Relaxed structures from a DFT study of these cases:
- HfI4 adsorbed on a full inhibitor layer of aniline (bound by aniline + OH* → C6H6N* + H2O; 4.2 per nm²) on amorphous HfO2 with 6.7 OH per nm²
- the reaction [C6H6N]* + HfI4 → I* + [C6H6N]HfI3 at a full inhibitor layer of aniline (bound by aniline + OH* → C6H6N* + H2O; 4.2 per nm²) on amorphous HfO2 with 6.7 OH per nm²
- the reaction O-H* + HfI4 → O-HfI3* + HI at a full inhibitor layer of aniline (bound by aniline + OH* → C6H6N* + H2O; 4.2 per nm²) on amorphous HfO2 with 6.7 OH per nm²
- HfI4 adsorbed on a full inhibitor layer of aniline (bound by aniline + OH* → C6H6N* + H2O; 4.2 per nm²), less one molecule per cell, on amorphous HfO2 with 6.7 OH per nm²
- the reaction [C6H6N]* + HfI4 → I* + [C6H6N]HfI3 at a full inhibitor layer of aniline (bound by aniline + OH* → C6H6N* + H2O; 4.2 per nm²), less one molecule per cell, on amorphous HfO2 with 6.7 OH per nm²
- the reaction O-H* + HfI4 → O-HfI3* + HI at a full inhibitor layer of aniline (bound by aniline + OH* → C6H6N* + H2O; 4.2 per nm²), less one molecule per cell, on amorphous HfO2 with 6.7 OH per nm²

They can include metastable forms and reference structures, such as a clean host or a free molecule. Learned potentials proposed many of the starting structures, and made any amorphous part.

A slab (C30H39Hf29I4N5O58), relaxed in r2SCAN+rVV10 with the first 49 atoms held:
165
Lattice="11.0452 0 0 -0.3012 10.8186 0 0 0 35" pbc="T T F"
H 3.936 6.808 6
O 4.147 7.473 6.655
H 0.503 1.544 7.021
H 2.618 3.776 7.005
O 1.034 0.885 7.479
O 1.971 3.436 7.627
H 6.892 8.544 7.691
O 1.544 9.102 7.869
O 9.528 8.735 8.066
Hf 3.057 7.979 8.209
H 4.377 10.627 8.22
O 2.018 6.307 8.3
O 4.565 9.685 8.311
O 6.901 8.257 8.61
Hf -0.088 9.996 8.559
O 10.165 4.413 8.75
Hf 2.333 1.742 8.914
O 4.261 1.958 8.916
Hf 1.026 4.792 8.981
H 6.879 6.044 8.958
O 9.872 0.572 9.287
O 6.962 5.309 9.578
O 7.571 2.533 9.751
Hf 8.725 8.243 9.782
O 1.72 0.124 9.932
Hf 5.617 9.168 10.042
O 1.548 3.061 10.13
Hf 8.717 4.309 10.109
O 3.958 7.954 10.117
Hf 5.618 2.347 10.356
O 9.403 6.454 10.389
O 10.53 9.066 10.431
O 5.564 0.263 10.567
Hf 8.797 1.012 10.78
O 7.66 9.826 10.836
O 0.983 5.385 10.872
O 5.046 4.194 10.951
O 6.887 7.56 10.973
O 9.74 2.813 11.216
Hf 6.206 5.764 11.69
O 1.466 8.172 11.661
Hf 0.733 10.249 11.7
Hf -0.152 6.857 11.828
Hf 0.517 3.438 11.92
O 7.726 4.499 11.956
O 4.279 2.079 12.061
O 6.846 1.814 12.203
Hf 3.387 7.977 12.179
O 5.192 9.052 12.168
O 9.962 0.188 12.263
O 1.002 1.493 12.349
O 4.178 6.127 12.351
Hf 5.154 0.295 12.648
O 10.276 5.036 12.581
O 2.79 10.182 12.554
Hf 4.045 3.954 12.814
O 9.398 8.109 12.79
Hf 7.378 8.697 12.755
O 2.073 4.04 13.158
O 6.746 6.892 13.475
O 6.698 10.462 13.509
Hf 7.473 3.155 13.569
O 5.804 4.342 13.611
O 0.433 9.918 13.723
O 0.367 6.87 13.909
Hf 10.774 1.072 13.985
O -0.054 3.153 14.188
O 8.848 1.756 14.302
O 2.996 8.099 14.265
O 4.453 0.033 14.564
Hf 10.229 5.146 14.561
Hf 10.143 8.616 14.75
O 3.869 2.825 14.808
O 8.282 4.702 14.821
Hf 2.222 10.071 14.776
O 6.485 1.906 14.943
O 7.932 8.754 14.872
H 5.677 4.979 15.008
O 1.577 1.234 15.079
Hf 1.873 3.343 15.101
Hf 7.899 0.157 15.172
O 3.226 5.256 15.222
Hf 7.471 6.663 15.372
Hf 1.883 6.802 15.38
O 9.617 10.543 15.379
O 9.481 6.825 15.599
O 0.751 5.018 15.788
O 0.94 8.635 15.841
Hf 4.849 1.489 15.912
O 5.802 5.401 15.928
H 7.518 3.455 16.607
O 6.518 0.159 16.713
N 3.1 10.675 16.857
Hf 4.152 4.851 17.025
H 3.863 10.037 17.098
H 0.815 0.479 17.199
O 2.548 3.455 17.153
N 6.867 7.471 17.227
N 2.737 6.684 17.434
H 5.907 7.256 17.474
H 3.49 7.371 17.513
H 6.296 10.438 17.521
H 9.423 8.174 17.555
N 5.136 2.871 17.694
C 7.558 3.29 17.672
H 2.214 2.866 17.844
H 9.655 3.708 17.784
C 2.782 0.293 18.047
H 0.441 5.447 18.009
C 1.43 0.66 18.07
C 7.356 8.398 18.116
C 8.72 8.735 18.159
C 8.762 3.445 18.346
H 4.458 2.57 18.398
C 6.389 2.969 18.368
C 1.889 6.938 18.547
H 6.071 5.837 18.7
C 0.708 6.211 18.729
N 5.076 5.636 18.756
C 6.5 9.048 19.036
C 9.189 9.7 19.034
H 5.457 8.74 19.082
H 10.252 9.902 19.057
H 4.578 0.175 19.234
C 3.53 0.468 19.225
C 0.876 1.25 19.203
H 10.874 1.53 19.188
H 3.135 8.494 19.345
C 2.219 7.927 19.475
H 2.766 4.576 19.587
C 8.83 3.283 19.727
C 6.467 2.787 19.752
C -0.11 6.474 19.821
H 10.013 5.915 19.936
C 6.981 10.025 19.9
C 8.327 10.376 19.893
C 4.701 5.422 20.068
C 1.638 1.455 20.347
H 5.565 2.569 20.315
H 9.766 3.422 20.256
C 2.966 1.039 20.357
C 7.673 2.951 20.42
C 3.467 4.825 20.38
H 9.001 0.326 20.558
C 1.402 8.18 20.566
H 6.298 10.512 20.589
C 0.231 7.453 20.748
H 6.517 6.198 20.921
C 5.554 5.745 21.141
H 3.571 1.177 21.245
H 1.202 1.918 21.223
H 1.683 8.953 21.273
H 7.699 2.835 21.498
H 10.63 7.659 21.592
C 3.101 4.577 21.694
H 2.13 4.137 21.897
C 5.188 5.475 22.449
C 3.958 4.89 22.743
H 5.872 5.723 23.253
I 7.804 8.407 23.328
I 10.077 1.475 23.541
I 5.744 1.259 23.551
H 3.672 4.693 23.768
Hf 7.978 0.037 24.346
I 7.686 10.715 27.002

A slab (C30H39Hf29I4N5O58), relaxed in r2SCAN+rVV10 with the first 49 atoms held:
165
Lattice="11.0452 0 0 -0.3012 10.8186 0 0 0 35" pbc="T T F"
H 3.936 6.808 6
O 4.147 7.473 6.655
H 0.503 1.544 7.021
H 2.618 3.776 7.005
O 1.034 0.885 7.479
O 1.971 3.436 7.627
H 6.892 8.544 7.691
O 1.544 9.102 7.869
O 9.528 8.735 8.066
Hf 3.057 7.979 8.209
H 4.377 10.627 8.22
O 2.018 6.307 8.3
O 4.565 9.685 8.311
O 6.901 8.257 8.61
Hf -0.088 9.996 8.559
O 10.165 4.413 8.75
Hf 2.333 1.742 8.914
O 4.261 1.958 8.916
Hf 1.026 4.792 8.981
H 6.879 6.044 8.958
O 9.872 0.572 9.287
O 6.962 5.309 9.578
O 7.571 2.533 9.751
Hf 8.725 8.243 9.782
O 1.72 0.124 9.932
Hf 5.617 9.168 10.042
O 1.548 3.061 10.13
Hf 8.717 4.309 10.109
O 3.958 7.954 10.117
Hf 5.618 2.347 10.356
O 9.403 6.454 10.389
O 10.53 9.066 10.431
O 5.564 0.263 10.567
Hf 8.797 1.012 10.78
O 7.66 9.826 10.836
O 0.983 5.385 10.872
O 5.046 4.194 10.951
O 6.887 7.56 10.973
O 9.74 2.813 11.216
Hf 6.206 5.764 11.69
O 1.466 8.172 11.661
Hf 0.733 10.249 11.7
Hf -0.152 6.857 11.828
Hf 0.517 3.438 11.92
O 7.726 4.499 11.956
O 4.279 2.079 12.061
O 6.846 1.814 12.203
Hf 3.387 7.977 12.179
O 5.192 9.052 12.168
O 9.959 0.188 12.267
O 4.177 6.126 12.35
O 1.001 1.493 12.351
Hf 5.153 0.295 12.649
O 10.277 5.037 12.582
O 2.789 10.182 12.555
Hf 4.044 3.954 12.814
O 9.399 8.109 12.79
Hf 7.378 8.699 12.753
O 2.072 4.04 13.159
O 6.745 6.894 13.473
O 6.696 10.462 13.51
Hf 7.472 3.154 13.566
O 5.804 4.342 13.609
O 0.433 9.918 13.725
O 0.368 6.87 13.912
Hf 10.773 1.073 13.988
O -0.055 3.153 14.19
O 8.845 1.757 14.306
O 2.992 8.098 14.268
O 4.448 0.03 14.566
Hf 10.229 5.147 14.561
Hf 10.143 8.616 14.748
O 3.866 2.827 14.805
O 8.281 4.706 14.812
Hf 2.22 10.069 14.781
O 6.476 1.9 14.933
O 7.934 8.756 14.868
H 5.679 4.983 15.001
O 1.574 1.234 15.086
Hf 1.871 3.343 15.101
Hf 7.898 0.156 15.173
O 3.225 5.26 15.222
Hf 7.47 6.668 15.368
Hf 1.881 6.801 15.386
O 9.616 10.543 15.38
O 9.48 6.826 15.6
O 0.751 5.017 15.79
O 0.94 8.637 15.846
Hf 4.845 1.489 15.91
O 5.803 5.406 15.922
H 7.488 3.442 16.531
O 6.515 0.162 16.714
N 3.107 10.676 16.866
Hf 4.154 4.851 17.02
H 3.873 10.039 17.096
H 0.834 0.502 17.244
O 2.553 3.451 17.154
N 6.859 7.489 17.214
N 2.728 6.669 17.449
H 5.903 7.262 17.464
H 3.478 7.359 17.538
H 9.406 8.24 17.511
H 6.289 10.436 17.518
C 7.562 3.288 17.595
H 9.664 3.694 17.628
N 5.146 2.876 17.687
H 2.22 2.858 17.843
H 0.449 5.396 18.025
C 2.809 0.296 18.066
C 1.46 0.672 18.11
C 7.343 8.411 18.109
C 8.7 8.778 18.134
C 8.789 3.444 18.224
C 6.414 2.981 18.329
H 4.483 2.577 18.406
C 1.867 6.92 18.553
N 5.102 5.641 18.731
H 6.095 5.839 18.652
C 0.694 6.179 18.733
C 9.163 9.738 19.017
H 10.221 9.967 19.021
H 5.454 8.696 19.112
C 6.49 9.026 19.055
H 4.62 0.165 19.227
C 3.574 0.462 19.235
C 0.925 1.256 19.256
H 10.924 1.54 19.257
H 3.078 8.51 19.34
C 2.168 7.931 19.467
C 8.899 3.303 19.603
H 2.844 4.533 19.633
C 6.533 2.819 19.712
C -0.149 6.459 19.801
H 9.978 5.892 19.91
C 6.967 9.99 19.936
C 8.303 10.374 19.908
H 9.85 3.449 20.101
C 4.751 5.47 20.055
H 5.649 2.615 20.309
C 7.761 2.989 20.335
C 3.029 1.029 20.379
C 1.702 1.451 20.392
C 3.541 4.846 20.407
C 1.326 8.201 20.535
H 8.97 0.32 20.579
C 0.159 7.466 20.709
H 6.289 10.444 20.652
H 6.548 6.346 20.851
C 5.605 5.868 21.101
H 1.583 8.997 21.225
H 3.649 1.159 21.26
H 1.278 1.91 21.277
H 7.818 2.897 21.413
H 10.53 7.689 21.528
C 3.202 4.638 21.735
H 2.258 4.16 21.969
C 5.262 5.65 22.424
C 4.057 5.034 22.758
I 10.293 4.347 23.215
H 5.943 5.966 23.207
I 10.417 0.019 23.459
H 3.789 4.872 23.794
I 6.667 2.142 24.201
Hf 9.317 2.215 24.487
I 9.921 2.39 27.072

A slab (C30H39Hf29I4N5O58), relaxed in r2SCAN+rVV10 with the first 49 atoms held:
165
Lattice="11.0452 0 0 -0.3012 10.8186 0 0 0 35" pbc="T T F"
H 3.936 6.808 6
O 4.147 7.473 6.655
H 0.503 1.544 7.021
H 2.618 3.776 7.005
O 1.034 0.885 7.479
O 1.971 3.436 7.627
H 6.892 8.544 7.691
O 1.544 9.102 7.869
O 9.528 8.735 8.066
Hf 3.057 7.979 8.209
H 4.377 10.627 8.22
O 2.018 6.307 8.3
O 4.565 9.685 8.311
O 6.901 8.257 8.61
Hf -0.088 9.996 8.559
O 10.165 4.413 8.75
Hf 2.333 1.742 8.914
O 4.261 1.958 8.916
Hf 1.026 4.792 8.981
H 6.879 6.044 8.958
O 9.872 0.572 9.287
O 6.962 5.309 9.578
O 7.571 2.533 9.751
Hf 8.725 8.243 9.782
O 1.72 0.124 9.932
Hf 5.617 9.168 10.042
O 1.548 3.061 10.13
Hf 8.717 4.309 10.109
O 3.958 7.954 10.117
Hf 5.618 2.347 10.356
O 9.403 6.454 10.389
O 10.53 9.066 10.431
O 5.564 0.263 10.567
Hf 8.797 1.012 10.78
O 7.66 9.826 10.836
O 0.983 5.385 10.872
O 5.046 4.194 10.951
O 6.887 7.56 10.973
O 9.74 2.813 11.216
Hf 6.206 5.764 11.69
O 1.466 8.172 11.661
Hf 0.733 10.249 11.7
Hf -0.152 6.857 11.828
Hf 0.517 3.438 11.92
O 7.726 4.499 11.956
O 4.279 2.079 12.061
O 6.846 1.814 12.203
Hf 3.387 7.977 12.179
O 5.192 9.052 12.168
O 9.964 0.187 12.262
O 4.179 6.126 12.349
O 1.004 1.494 12.351
Hf 5.153 0.294 12.648
O 10.275 5.037 12.581
O 2.789 10.181 12.556
Hf 4.045 3.954 12.812
O 9.398 8.108 12.787
Hf 7.378 8.699 12.754
O 2.073 4.044 13.158
O 6.744 6.893 13.472
O 6.696 10.462 13.512
Hf 7.472 3.154 13.57
O 5.803 4.339 13.611
O 0.434 9.917 13.724
O 0.368 6.871 13.911
Hf 10.773 1.071 13.987
O -0.057 3.151 14.186
O 8.846 1.753 14.302
O 2.995 8.098 14.267
O 4.449 0.034 14.565
Hf 10.226 5.146 14.56
Hf 10.141 8.614 14.746
O 3.866 2.825 14.807
O 8.28 4.7 14.822
Hf 2.221 10.069 14.778
O 6.484 1.904 14.944
O 7.937 8.755 14.863
H 5.67 4.979 15.011
O 1.573 1.233 15.083
Hf 1.872 3.341 15.097
Hf 7.898 0.155 15.177
O 3.232 5.261 15.229
Hf 7.464 6.664 15.366
Hf 1.88 6.801 15.384
O 9.617 10.541 15.378
O 9.476 6.825 15.597
O 0.754 5.016 15.776
O 0.943 8.634 15.845
Hf 4.848 1.49 15.91
O 5.8 5.399 15.93
H 7.467 3.511 16.613
O 6.513 0.157 16.717
N 3.106 10.68 16.864
Hf 4.138 4.848 17.03
H 3.875 10.044 17.09
H 0.845 0.555 17.231
O 2.529 3.456 17.155
N 6.836 7.509 17.194
H 5.876 7.289 17.433
N 2.689 6.631 17.469
H 9.376 8.291 17.474
H 6.291 10.44 17.527
H 3.407 7.346 17.612
N 5.106 2.864 17.703
C 7.525 3.284 17.666
H 2.231 2.824 17.825
H 9.625 3.687 17.762
H 0.545 5.13 18.046
C 2.806 0.285 18.068
C 1.464 0.684 18.109
C 7.319 8.421 18.1
C 8.671 8.804 18.117
C 8.743 3.39 18.324
H 4.432 2.551 18.406
C 6.368 2.928 18.365
C 1.743 6.848 18.511
H 6.113 5.854 18.605
N 5.123 5.657 18.719
C 0.657 5.986 18.697
C 9.135 9.743 19.023
H 10.189 9.985 19.016
H 5.433 8.674 19.123
C 6.468 9.008 19.066
H 4.602 0.083 19.245
H 2.712 8.628 19.22
C 3.561 0.398 19.25
C 0.924 1.232 19.27
H 10.927 1.533 19.267
C 1.874 7.952 19.354
C 6.468 2.666 19.733
C 8.833 3.144 19.691
H 2.802 4.749 19.695
C 10.774 6.243 19.699
H 9.925 5.58 19.814
C 8.284 10.335 19.95
C 4.843 5.388 20.043
C 6.949 9.947 19.971
H 9.778 3.249 20.211
H 5.576 2.42 20.301
C 3.009 0.927 20.41
C 1.688 1.365 20.424
C 7.689 2.779 20.385
C 3.593 4.871 20.431
C 0.944 8.201 20.353
C -0.136 7.345 20.533
H 8.957 0.249 20.655
H 6.27 10.382 20.699
H 6.786 5.962 20.771
C 5.813 5.564 21.048
H 1.06 9.078 20.98
H 3.62 1.009 21.303
H 1.26 1.79 21.324
H 10.167 7.549 21.295
H 7.735 2.595 21.452
C 3.335 4.537 21.753
H 2.356 4.154 22.017
C 5.553 5.211 22.361
I 3.88 8.506 22.475
C 4.312 4.693 22.73
H 6.327 5.348 23.109
I 8.063 8.501 23.596
I 5.998 1.384 23.729
H 4.107 4.435 23.762
Hf 5.671 9.556 24.115
I 4.99 9.027 26.635

A slab (C30H39Hf28N5O58), relaxed in r2SCAN+rVV10 with the first 49 atoms held:
160
Lattice="11.0452 0 0 -0.3012 10.8186 0 0 0 32.5" pbc="T T F"
H 3.936 6.808 6
O 4.147 7.473 6.655
H 0.503 1.544 7.021
H 2.618 3.776 7.005
O 1.034 0.885 7.479
O 1.971 3.436 7.627
H 6.892 8.544 7.691
O 1.544 9.102 7.869
O 9.528 8.735 8.066
Hf 3.057 7.979 8.209
H 4.377 10.627 8.22
O 2.018 6.307 8.3
O 4.565 9.685 8.312
O 6.901 8.257 8.61
Hf -0.088 9.996 8.559
O 10.165 4.413 8.75
Hf 2.333 1.742 8.914
O 4.261 1.958 8.916
Hf 1.026 4.792 8.981
H 6.879 6.044 8.958
O 9.872 0.572 9.287
O 6.962 5.309 9.578
O 7.571 2.533 9.751
Hf 8.725 8.243 9.782
O 1.72 0.124 9.932
Hf 5.617 9.168 10.042
O 1.548 3.061 10.13
Hf 8.717 4.309 10.109
O 3.958 7.954 10.117
Hf 5.618 2.347 10.356
O 9.403 6.454 10.389
O 10.53 9.066 10.431
O 5.564 0.263 10.567
Hf 8.797 1.012 10.78
O 7.66 9.826 10.836
O 0.983 5.385 10.872
O 5.046 4.194 10.951
O 6.887 7.56 10.973
O 9.74 2.813 11.216
Hf 6.206 5.764 11.69
O 1.466 8.172 11.661
Hf 0.733 10.249 11.7
Hf -0.152 6.857 11.828
Hf 0.517 3.438 11.92
O 7.726 4.499 11.956
O 4.279 2.079 12.061
O 6.846 1.814 12.203
Hf 3.387 7.977 12.179
O 5.192 9.052 12.168
O 9.963 0.186 12.262
O 1.003 1.493 12.349
O 4.178 6.126 12.35
Hf 5.153 0.293 12.647
O 10.275 5.036 12.58
O 2.79 10.182 12.555
Hf 4.046 3.956 12.813
O 9.399 8.108 12.788
Hf 7.379 8.698 12.754
O 2.074 4.037 13.156
O 6.745 6.892 13.473
O 6.695 10.462 13.51
Hf 7.474 3.153 13.57
O 5.805 4.339 13.611
O 0.434 9.918 13.724
O 0.368 6.871 13.91
Hf 10.774 1.071 13.985
O -0.056 3.151 14.186
O 8.848 1.752 14.299
O 2.994 8.1 14.266
O 4.451 0.035 14.565
Hf 10.228 5.145 14.56
Hf 10.142 8.615 14.748
O 3.871 2.828 14.818
O 8.282 4.697 14.826
Hf 2.222 10.07 14.778
O 7.937 8.756 14.866
O 6.49 1.907 14.952
H 5.683 4.973 15.004
O 1.575 1.234 15.081
Hf 1.871 3.34 15.099
Hf 7.9 0.153 15.174
O 3.228 5.261 15.216
Hf 7.469 6.662 15.368
Hf 1.882 6.802 15.382
O 9.618 10.542 15.38
O 9.479 6.825 15.596
O 0.753 5.017 15.78
O 0.942 8.636 15.843
Hf 4.852 1.487 15.915
O 5.807 5.395 15.925
O 6.522 0.151 16.718
H 7.507 3.464 16.657
N 3.102 10.679 16.863
Hf 4.147 4.843 17.014
H 3.866 10.04 17.095
H 0.828 0.521 17.218
O 2.532 3.457 17.152
N 6.858 7.495 17.206
N 2.717 6.658 17.447
H 5.899 7.277 17.452
H 9.417 8.203 17.524
H 6.3 10.424 17.521
H 3.462 7.351 17.552
N 5.11 2.858 17.704
C 7.533 3.272 17.72
H 2.207 2.853 17.835
H 9.63 3.673 17.87
H 0.458 5.342 18.002
C 2.79 0.281 18.063
C 1.443 0.666 18.096
C 7.354 8.398 18.116
C 8.718 8.737 18.158
H 4.421 2.556 18.395
C 6.355 2.942 18.395
C 8.729 3.399 18.414
C 1.843 6.89 18.544
H 6.097 5.84 18.638
N 5.102 5.646 18.712
C 0.687 6.122 18.717
H 5.463 8.706 19.106
C 6.506 9.012 19.067
C 9.197 9.657 19.074
H 10.26 9.86 19.092
H 4.584 0.113 19.245
C 3.539 0.414 19.246
C 0.893 1.221 19.249
H 10.893 1.51 19.242
H 3.021 8.496 19.347
C 2.123 7.898 19.468
H 2.819 4.581 19.605
C 6.412 2.729 19.775
C 8.779 3.197 19.79
C -0.158 6.368 19.792
H 9.983 5.779 19.898
C 4.744 5.476 20.036
C 7 9.935 19.982
C 8.347 10.28 19.983
H 5.499 2.509 20.319
H 9.711 3.315 20.331
C 2.978 0.948 20.397
C 1.653 1.374 20.403
C 3.52 4.876 20.382
C 7.611 2.86 20.462
C 1.28 8.133 20.543
H 9.03 0.187 20.689
C 0.132 7.367 20.715
H 6.325 10.384 20.703
H 6.553 6.319 20.836
C 5.599 5.863 21.084
H 1.524 8.923 21.246
H 3.583 1.047 21.291
H 1.218 1.803 21.297
H 7.623 2.715 21.537
H 10.506 7.558 21.543
C 3.167 4.685 21.709
H 2.205 4.24 21.939
C 5.245 5.654 22.406
C 4.025 5.068 22.735
H 5.931 5.957 23.189
H 3.744 4.921 23.771

A slab (C30H39Hf29I4N5O58), relaxed in r2SCAN+rVV10 with the first 49 atoms held:
165
Lattice="11.0452 0 0 -0.3012 10.8186 0 0 0 35" pbc="T T F"
H 3.936 6.808 6
O 4.147 7.473 6.655
H 0.503 1.544 7.021
H 2.618 3.776 7.005
O 1.034 0.885 7.479
O 1.971 3.436 7.627
H 6.892 8.544 7.691
O 1.544 9.102 7.869
O 9.528 8.735 8.066
Hf 3.057 7.979 8.209
H 4.377 10.627 8.22
O 2.018 6.307 8.3
O 4.565 9.685 8.311
O 6.901 8.257 8.61
Hf -0.088 9.996 8.559
O 10.165 4.413 8.75
Hf 2.333 1.742 8.914
O 4.261 1.958 8.916
Hf 1.026 4.792 8.981
H 6.879 6.044 8.958
O 9.872 0.572 9.287
O 6.962 5.309 9.578
O 7.571 2.533 9.751
Hf 8.725 8.243 9.782
O 1.72 0.124 9.932
Hf 5.617 9.168 10.042
O 1.548 3.061 10.13
Hf 8.717 4.309 10.109
O 3.958 7.954 10.117
Hf 5.618 2.347 10.356
O 9.403 6.454 10.389
O 10.53 9.066 10.431
O 5.564 0.263 10.567
Hf 8.797 1.012 10.78
O 7.66 9.826 10.836
O 0.983 5.385 10.872
O 5.046 4.194 10.951
O 6.887 7.56 10.973
O 9.74 2.813 11.216
Hf 6.206 5.764 11.69
O 1.466 8.172 11.661
Hf 0.733 10.249 11.7
Hf -0.152 6.857 11.828
Hf 0.517 3.438 11.92
O 7.726 4.499 11.956
O 4.279 2.079 12.061
O 6.846 1.814 12.203
Hf 3.387 7.977 12.179
O 5.192 9.052 12.168
O 9.989 0.176 12.24
O 0.999 1.493 12.339
O 4.156 6.11 12.333
O 2.817 10.157 12.544
Hf 5.155 0.298 12.635
O 10.278 5.033 12.584
Hf 4.009 3.994 12.72
O 9.406 8.089 12.763
Hf 7.361 8.681 12.77
O 2.097 3.872 13.225
O 6.711 6.871 13.497
O 6.677 10.465 13.504
Hf 7.421 3.135 13.63
O 5.695 4.232 13.65
O 0.463 9.918 13.701
O 0.427 6.79 13.919
Hf 10.801 1.088 13.977
O 8.863 1.754 14.164
O -0.033 3.185 14.234
O 3.07 8.108 14.268
O 4.384 0.288 14.506
Hf 10.164 5.12 14.568
O 8.225 4.734 14.719
Hf 10.159 8.599 14.698
Hf 2.251 10.134 14.745
O 7.918 8.749 14.837
O 1.665 1.207 15.036
Hf 7.942 0.173 15.127
H 5.6 4.969 15.052
O 6.608 1.916 15.189
Hf 1.881 3.307 15.247
O 3.067 5.17 15.227
O 9.63 10.504 15.274
Hf 7.41 6.688 15.441
Hf 1.952 6.875 15.359
O 3.875 2.857 15.5
O 9.444 6.85 15.51
O 0.918 8.632 15.803
O 0.568 5.077 16.045
O 5.722 5.386 15.959
Hf 4.981 1.278 16.164
H 4.105 9.582 16.568
O 6.247 10.635 16.603
N 3.358 10.262 16.736
H 6.21 9.696 16.886
Hf 4.101 4.546 17.038
H 8.945 9.097 17.084
N 6.619 7.734 17.156
I 10.414 1.906 17.415
O 2.183 3.746 17.413
N 2.77 6.746 17.412
H 5.834 7.217 17.548
H 0.056 7.036 17.588
H 3.667 7.206 17.575
H 0.985 10.732 17.821
H 7.264 2.323 17.974
N 4.592 2.463 17.977
Hf 0.416 4.432 18.006
I 8.651 5.049 18.061
C 8.502 9.016 18.067
C 3.032 10.201 18.118
C 7.308 8.305 18.239
H 3.628 2.276 18.265
H 6.109 5.409 18.435
C 0.583 6.905 18.533
C 2.003 6.936 18.572
C 1.752 10.532 18.557
N 5.148 5.252 18.737
H 5.024 9.673 18.75
C 6.816 2.148 18.949
H 10.068 10.146 18.958
C 5.435 2.213 19.102
C 9.14 9.62 19.138
C 4.013 9.901 19.066
C 6.805 8.211 19.545
C -0.158 7.089 19.717
H 9.81 7.11 19.655
H 5.893 7.651 19.716
H 1.218 4.772 19.778
C 2.61 7.13 19.815
H 8.703 1.849 19.926
H 3.688 7.158 19.865
C 1.482 10.618 19.918
C 7.627 1.895 20.049
C 5.149 5.118 20.127
H 3.108 4.512 20.219
H 0.797 0.094 20.26
C 4.881 2.01 20.362
H 7.222 5.624 20.427
C 8.626 9.528 20.423
C 3.725 9.949 20.421
H 3.803 2.04 20.478
C 7.453 8.808 20.616
C 3.985 4.747 20.806
C 6.292 5.358 20.908
C 0.472 7.258 20.931
C 2.463 10.328 20.857
I 0.515 3.497 20.954
C 1.864 7.283 20.967
H 4.511 9.723 21.133
C 7.07 1.705 21.306
H 9.127 10.012 21.252
C 5.691 1.762 21.457
H 7.033 8.703 21.611
H -0.109 7.395 21.834
H 2.383 7.418 21.909
H 2.236 10.405 21.914
H 7.713 1.521 22.157
C 3.936 4.663 22.187
C 6.25 5.254 22.291
H 5.24 1.622 22.432
H 3.01 4.372 22.67
I 10.713 1.454 22.859
C 5.071 4.92 22.948
H 7.156 5.435 22.858
H 5.04 4.847 24.027
